Relaxed structures: P-3m1 Sb2Te(0001) on Pnma PdGe(011)

8 cells of Sb2Te(0001) on 3 of PdGe(011), with [1-100] along [01-1]; the film is strained by +0.2% and −3.5% in the plane and +2.7% along its normal. The learned potential PET-MAD placed the film on the substrate, for up to three pairs of terminations. DFT then relaxed up to 6 Å on each side of the interface, with the rest of the substrate held and the rest of the film rigid, and the same atoms of each slab alone.

The interface (48 Ge, 48 Pd, 48 Sb and 24 Te atoms), relaxed in r2SCAN+rVV10:
168
Lattice="0 7.217 0 -17.2973 0 0 0 0 43.2" pbc="T T F"
Ge -15.399 0.418 7.332
Ge -9.634 0.418 7.332
Ge -3.868 0.418 7.332
Ge -16.3 4.028 7.328
Ge -10.535 4.028 7.328
Ge -4.769 4.028 7.328
Pd -14.438 2.593 8.189
Pd -8.673 2.593 8.189
Pd -2.907 2.593 8.189
Pd -17.268 6.201 8.182
Pd -11.502 6.201 8.182
Pd -5.736 6.201 8.182
Pd -17.219 1.876 8.425
Pd -11.453 1.876 8.425
Pd -5.687 1.876 8.425
Pd -14.486 5.485 8.431
Pd -8.72 5.485 8.431
Pd -2.955 5.485 8.431
Ge -13.348 0.41 9.114
Ge -7.582 0.41 9.114
Ge -1.816 0.41 9.114
Ge -12.592 4.018 9.116
Ge -6.826 4.018 9.116
Ge -1.06 4.018 9.116
Ge -15.514 2.065 10.32
Ge -9.748 2.065 10.32
Ge -3.982 2.065 10.32
Ge -16.198 5.673 10.319
Ge -10.432 5.673 10.319
Ge -4.666 5.673 10.319
Pd -11.578 0.582 11.114
Pd -5.812 0.582 11.114
Pd -0.046 0.582 11.114
Pd -14.366 4.191 11.117
Pd -8.601 4.191 11.117
Pd -2.835 4.191 11.117
Pd -17.29 3.562 11.447
Pd -11.524 3.562 11.447
Pd -5.758 3.562 11.447
Pd -14.42 7.171 11.446
Pd -8.654 7.171 11.446
Pd -2.888 7.171 11.446
Ge -13.35 2.083 12.268
Ge -7.584 2.083 12.268
Ge -1.818 2.083 12.268
Ge -12.596 5.692 12.268
Ge -6.83 5.692 12.268
Ge -1.065 5.692 12.268
Ge -16.208 0.202 13.359
Ge -10.453 0.209 13.359
Ge -4.697 0.189 13.357
Ge -15.493 3.818 13.361
Ge -9.737 3.809 13.36
Ge -3.951 3.798 13.358
Pd -11.553 2.312 14.216
Pd -5.771 2.308 14.226
Pd -0.022 2.336 14.185
Pd -14.392 5.922 14.216
Pd -8.626 5.945 14.185
Pd -2.878 5.917 14.23
Pd -14.445 1.7 14.51
Pd -8.666 1.684 14.505
Pd -2.942 1.688 14.474
Pd -17.28 5.294 14.508
Pd -11.499 5.309 14.506
Pd -5.708 5.295 14.474
Ge -1.1 0.223 15.22
Ge -7.55 3.83 15.221
Ge -12.608 0.202 15.349
Ge -13.337 3.813 15.341
Ge -6.832 0.187 15.365
Ge -1.815 3.795 15.368
Ge -16.237 1.919 16.482
Ge -10.505 1.873 16.542
Ge -4.656 1.917 16.544
Ge -15.439 5.484 16.544
Ge -9.712 5.53 16.478
Ge -3.997 5.523 16.546
Pd -2.79 0.438 17.139
Pd -5.864 4.047 17.144
Pd -14.355 0.448 17.201
Pd -11.589 4.056 17.19
Pd -8.587 0.446 17.253
Pd -8.692 3.336 17.324
Pd -0.062 4.054 17.26
Pd -17.254 6.944 17.321
Pd -14.465 3.332 17.579
Pd -11.48 6.942 17.597
Pd -2.843 3.338 17.658
Pd -5.809 6.946 17.655
Ge -6.812 1.973 18.237
Ge -1.835 5.583 18.234
Ge -12.583 1.908 18.302
Ge -13.362 5.507 18.304
Ge -0.945 1.816 18.358
Ge -7.715 5.431 18.359
Sb -16.256 2.932 20.142
Sb -9.743 6.54 20.125
Sb -3.259 3.006 20.401
Sb -5.445 6.615 20.407
Sb -7.58 2.98 20.645
Sb -14.047 6.521 20.745
Sb -1.125 6.587 20.658
Sb -11.96 2.91 20.759
Sb -7.661 0.441 21.97
Sb -3.343 0.593 22.032
Sb -1.048 4.045 21.975
Sb -5.364 4.198 22.03
Sb -11.773 0.419 22.141
Sb -16.213 0.69 22.087
Sb -14.23 4.039 22.149
Sb -9.79 4.301 22.075
Sb -14.071 1.627 24.395
Sb -5.443 1.649 24.395
Sb -1.11 1.649 24.404
Sb -9.762 1.66 24.399
Sb -11.935 5.235 24.395
Sb -16.243 5.268 24.4
Sb -7.597 5.258 24.405
Sb -3.265 5.258 24.395
Sb -16.246 2.82 25.961
Sb -11.922 2.82 25.961
Sb -7.597 2.82 25.961
Sb -3.273 2.82 25.961
Sb -14.084 6.429 25.961
Sb -9.759 6.429 25.961
Sb -5.435 6.429 25.961
Sb -1.111 6.429 25.961
Te -16.245 0.462 28.622
Te -11.921 0.462 28.622
Te -7.596 0.462 28.622
Te -3.272 0.462 28.622
Te -14.083 4.07 28.622
Te -9.759 4.07 28.622
Te -5.434 4.07 28.622
Te -1.11 4.07 28.622
Sb -14.083 1.645 30.346
Sb -9.759 1.645 30.346
Sb -5.434 1.645 30.346
Sb -1.11 1.645 30.346
Sb -16.245 5.254 30.346
Sb -11.921 5.254 30.346
Sb -7.597 5.254 30.346
Sb -3.272 5.254 30.346
Te -16.246 2.804 32.3
Te -11.921 2.804 32.3
Te -7.597 2.804 32.3
Te -3.273 2.804 32.3
Te -14.084 6.412 32.3
Te -9.759 6.412 32.3
Te -5.435 6.412 32.3
Te -1.111 6.412 32.3
Sb -16.24 0.365 34.297
Sb -11.916 0.365 34.297
Sb -7.592 0.365 34.297
Sb -3.267 0.365 34.297
Sb -14.078 3.974 34.297
Sb -9.754 3.974 34.297
Sb -5.43 3.974 34.297
Sb -1.105 3.974 34.297
Te -14.083 1.536 36.007
Te -9.759 1.536 36.007
Te -5.434 1.536 36.007
Te -1.11 1.536 36.007
Te -16.245 5.144 36.007
Te -11.921 5.144 36.007
Te -7.597 5.144 36.007
Te -3.272 5.144 36.007

The strained slab of P-3m1 Sb2Te(0001) alone (48 Sb and 24 Te atoms), relaxed in r2SCAN+rVV10:
72
Lattice="0 7.217 0 -17.2973 0 0 0 0 28.8" pbc="T T F"
Sb -16.25 2.971 6.66
Sb -11.925 2.971 6.661
Sb -7.603 2.969 6.657
Sb -3.277 2.968 6.657
Sb -14.086 6.578 6.659
Sb -9.762 6.579 6.654
Sb -5.437 6.577 6.659
Sb -1.115 6.576 6.657
Sb -16.248 0.533 8.203
Sb -11.923 0.534 8.205
Sb -7.598 0.534 8.205
Sb -3.273 0.534 8.205
Sb -14.086 4.145 8.207
Sb -9.76 4.146 8.205
Sb -5.437 4.141 8.203
Sb -1.114 4.142 8.205
Sb -14.087 1.697 10.555
Sb -9.762 1.698 10.555
Sb -5.438 1.698 10.556
Sb -1.113 1.698 10.556
Sb -16.25 5.308 10.556
Sb -11.925 5.306 10.554
Sb -7.601 5.306 10.554
Sb -3.276 5.305 10.555
Sb -16.25 2.866 12.1
Sb -11.926 2.866 12.1
Sb -7.601 2.866 12.1
Sb -3.277 2.866 12.1
Sb -14.088 6.474 12.1
Sb -9.764 6.474 12.1
Sb -5.439 6.474 12.1
Sb -1.115 6.474 12.1
Te -16.249 0.508 14.761
Te -11.925 0.508 14.761
Te -7.601 0.508 14.761
Te -3.276 0.508 14.761
Te -14.087 4.116 14.761
Te -9.763 4.116 14.761
Te -5.438 4.116 14.761
Te -1.114 4.116 14.761
Sb -14.087 1.691 16.486
Sb -9.763 1.691 16.486
Sb -5.439 1.691 16.486
Sb -1.114 1.691 16.486
Sb -16.249 5.299 16.486
Sb -11.925 5.299 16.486
Sb -7.601 5.299 16.486
Sb -3.276 5.299 16.486
Te -16.25 2.849 18.439
Te -11.926 2.849 18.439
Te -7.601 2.849 18.439
Te -3.277 2.849 18.439
Te -14.088 6.458 18.439
Te -9.764 6.458 18.439
Te -5.439 6.458 18.439
Te -1.115 6.458 18.439
Sb -16.244 0.411 20.437
Sb -11.92 0.411 20.437
Sb -7.596 0.411 20.437
Sb -3.272 0.411 20.437
Sb -14.082 4.019 20.437
Sb -9.758 4.019 20.437
Sb -5.434 4.019 20.437
Sb -1.109 4.019 20.437
Te -14.087 1.581 22.146
Te -9.763 1.581 22.146
Te -5.438 1.581 22.146
Te -1.114 1.581 22.146
Te -16.249 5.19 22.146
Te -11.925 5.19 22.146
Te -7.601 5.19 22.146
Te -3.276 5.19 22.146

The interface (48 Ge, 48 Pd, 48 Sb and 24 Te atoms), relaxed in r2SCAN+rVV10:
168
Lattice="0 7.217 0 -17.2973 0 0 0 0 43.2" pbc="T T F"
Ge -15.399 0.418 7.211
Ge -9.634 0.418 7.211
Ge -3.868 0.418 7.211
Ge -16.3 4.028 7.208
Ge -10.535 4.028 7.208
Ge -4.769 4.028 7.208
Pd -14.438 2.593 8.069
Pd -8.673 2.593 8.069
Pd -2.907 2.593 8.069
Pd -17.268 6.201 8.062
Pd -11.502 6.201 8.062
Pd -5.736 6.201 8.062
Pd -17.219 1.876 8.305
Pd -11.453 1.876 8.305
Pd -5.687 1.876 8.305
Pd -14.486 5.485 8.31
Pd -8.72 5.485 8.31
Pd -2.955 5.485 8.31
Ge -13.348 0.41 8.994
Ge -7.582 0.41 8.994
Ge -1.816 0.41 8.994
Ge -12.592 4.018 8.996
Ge -6.826 4.018 8.996
Ge -1.06 4.018 8.996
Ge -15.514 2.065 10.2
Ge -9.748 2.065 10.2
Ge -3.982 2.065 10.2
Ge -16.198 5.673 10.199
Ge -10.432 5.673 10.199
Ge -4.666 5.673 10.199
Pd -11.578 0.582 10.994
Pd -5.812 0.582 10.994
Pd -0.046 0.582 10.994
Pd -14.366 4.191 10.997
Pd -8.601 4.191 10.997
Pd -2.835 4.191 10.997
Pd -17.29 3.562 11.327
Pd -11.524 3.562 11.327
Pd -5.758 3.562 11.327
Pd -14.42 7.171 11.326
Pd -8.654 7.171 11.326
Pd -2.888 7.171 11.326
Ge -13.35 2.083 12.148
Ge -7.584 2.083 12.148
Ge -1.818 2.083 12.148
Ge -12.596 5.692 12.148
Ge -6.83 5.692 12.148
Ge -1.065 5.692 12.148
Ge -16.211 0.205 13.241
Ge -10.456 0.195 13.237
Ge -4.687 0.182 13.24
Ge -15.5 3.813 13.242
Ge -9.726 3.791 13.242
Ge -3.956 3.802 13.239
Pd -11.539 2.3 14.123
Pd -5.779 2.313 14.085
Pd -0.018 2.322 14.084
Pd -14.396 5.931 14.085
Pd -8.634 5.923 14.084
Pd -2.875 5.908 14.125
Pd -14.438 1.691 14.398
Pd -8.677 1.669 14.367
Pd -2.938 1.69 14.364
Pd -17.274 5.299 14.398
Pd -11.476 5.299 14.364
Pd -5.735 5.278 14.366
Ge -1.092 0.222 15.121
Ge -13.322 3.83 15.122
Ge -12.608 0.18 15.236
Ge -6.851 0.194 15.173
Ge -7.561 3.804 15.169
Ge -1.806 3.788 15.238
Ge -10.434 1.84 16.433
Ge -16.253 1.855 16.417
Ge -4.685 1.886 16.399
Ge -15.457 5.462 16.419
Ge -9.727 5.494 16.397
Ge -3.983 5.45 16.433
Pd -2.821 0.396 17.004
Pd -11.591 4.004 17.003
Pd -14.346 0.397 17.114
Pd -8.546 0.4 17.101
Pd -5.869 4.008 17.099
Pd -0.067 4.006 17.116
Pd -14.428 3.287 17.255
Pd -8.639 3.298 17.319
Pd -17.282 6.896 17.251
Pd -5.777 6.906 17.329
Pd -2.875 3.291 17.494
Pd -11.537 6.899 17.49
Ge -12.577 1.897 18.108
Ge -1.838 5.508 18.106
Ge -1.024 1.78 18.221
Ge -6.739 1.874 18.219
Ge -13.384 5.389 18.218
Ge -7.679 5.479 18.226
Te -3.949 2.881 20.342
Te -10.419 6.488 20.34
Te -16.877 2.839 20.511
Te -8.309 2.902 20.509
Te -14.791 6.448 20.519
Te -6.059 6.51 20.503
Te -12.59 2.887 20.667
Te -1.776 6.497 20.665
Sb -12.519 0.384 22.192
Sb -8.294 0.444 22.201
Sb -1.847 3.992 22.188
Sb -6.073 4.053 22.203
Sb -3.999 0.485 22.307
Sb -10.37 4.099 22.31
Sb -16.837 0.534 22.386
Sb -14.833 4.138 22.383
Te -10.412 1.598 24.198
Te -3.956 5.207 24.197
Te -14.718 1.588 24.288
Te -6.131 1.596 24.261
Te -1.777 1.588 24.315
Te -16.948 5.197 24.286
Te -12.596 5.196 24.316
Te -8.238 5.205 24.263
Sb -16.914 2.727 26.263
Sb -12.59 2.727 26.263
Sb -8.265 2.727 26.263
Sb -3.941 2.727 26.263
Sb -14.752 6.336 26.263
Sb -10.428 6.336 26.263
Sb -6.103 6.336 26.263
Sb -1.779 6.336 26.263
Te -16.915 0.305 27.989
Te -12.591 0.305 27.989
Te -8.267 0.305 27.989
Te -3.942 0.305 27.989
Te -14.753 3.913 27.989
Te -10.429 3.913 27.989
Te -6.104 3.913 27.989
Te -1.78 3.913 27.989
Sb -14.752 1.557 30.648
Sb -10.427 1.557 30.648
Sb -6.103 1.557 30.648
Sb -1.779 1.557 30.648
Sb -16.914 5.166 30.648
Sb -12.59 5.166 30.648
Sb -8.265 5.166 30.648
Sb -3.941 5.166 30.648
Sb -16.914 2.728 32.194
Sb -12.589 2.728 32.194
Sb -8.265 2.728 32.194
Sb -3.941 2.728 32.194
Sb -14.752 6.337 32.194
Sb -10.427 6.337 32.194
Sb -6.103 6.337 32.194
Sb -1.779 6.337 32.194
Sb -16.911 0.285 34.548
Sb -12.587 0.285 34.548
Sb -8.262 0.285 34.548
Sb -3.938 0.285 34.548
Sb -14.749 3.894 34.548
Sb -10.425 3.894 34.548
Sb -6.1 3.894 34.548
Sb -1.776 3.894 34.548
Sb -14.749 1.455 36.096
Sb -10.425 1.455 36.096
Sb -6.101 1.455 36.096
Sb -1.777 1.455 36.096
Sb -16.912 5.064 36.096
Sb -12.587 5.064 36.096
Sb -8.263 5.064 36.096
Sb -3.939 5.064 36.096

The strained slab of P-3m1 Sb2Te(0001) alone (48 Sb and 24 Te atoms), relaxed in r2SCAN+rVV10:
72
Lattice="0 7.217 0 -17.2973 0 0 0 0 28.8" pbc="T T F"
Te -16.917 2.86 6.638
Te -12.592 2.86 6.638
Te -8.268 2.86 6.638
Te -3.944 2.86 6.638
Te -14.755 6.469 6.637
Te -10.43 6.468 6.638
Te -6.106 6.468 6.638
Te -1.782 6.469 6.638
Sb -16.916 0.428 8.336
Sb -12.592 0.427 8.336
Sb -8.268 0.427 8.337
Sb -3.943 0.428 8.337
Sb -14.754 4.036 8.337
Sb -10.43 4.035 8.337
Sb -6.105 4.036 8.337
Sb -1.781 4.036 8.337
Te -14.755 1.577 10.332
Te -10.431 1.577 10.332
Te -6.107 1.577 10.332
Te -1.782 1.578 10.332
Te -16.917 5.186 10.332
Te -12.593 5.186 10.332
Te -8.269 5.186 10.332
Te -3.944 5.186 10.332
Sb -16.917 2.723 12.316
Sb -12.593 2.723 12.316
Sb -8.268 2.723 12.316
Sb -3.944 2.723 12.316
Sb -14.755 6.331 12.316
Sb -10.431 6.331 12.316
Sb -6.106 6.331 12.316
Sb -1.782 6.331 12.316
Te -16.918 0.3 14.041
Te -12.594 0.3 14.041
Te -8.27 0.3 14.041
Te -3.945 0.3 14.041
Te -14.756 3.909 14.041
Te -10.432 3.909 14.041
Te -6.107 3.909 14.041
Te -1.783 3.909 14.041
Sb -14.755 1.553 16.701
Sb -10.43 1.553 16.701
Sb -6.106 1.553 16.701
Sb -1.782 1.553 16.701
Sb -16.917 5.161 16.701
Sb -12.593 5.161 16.701
Sb -8.268 5.161 16.701
Sb -3.944 5.161 16.701
Sb -16.917 2.724 18.247
Sb -12.592 2.724 18.247
Sb -8.268 2.724 18.247
Sb -3.944 2.724 18.247
Sb -14.755 6.332 18.247
Sb -10.43 6.332 18.247
Sb -6.106 6.332 18.247
Sb -1.782 6.332 18.247
Sb -16.914 0.281 20.601
Sb -12.59 0.281 20.601
Sb -8.265 0.281 20.601
Sb -3.941 0.281 20.601
Sb -14.752 3.889 20.601
Sb -10.428 3.889 20.601
Sb -6.103 3.889 20.601
Sb -1.779 3.889 20.601
Sb -14.752 1.451 22.148
Sb -10.428 1.451 22.148
Sb -6.104 1.451 22.148
Sb -1.78 1.451 22.148
Sb -16.915 5.059 22.148
Sb -12.59 5.059 22.148
Sb -8.266 5.059 22.148
Sb -3.942 5.059 22.148
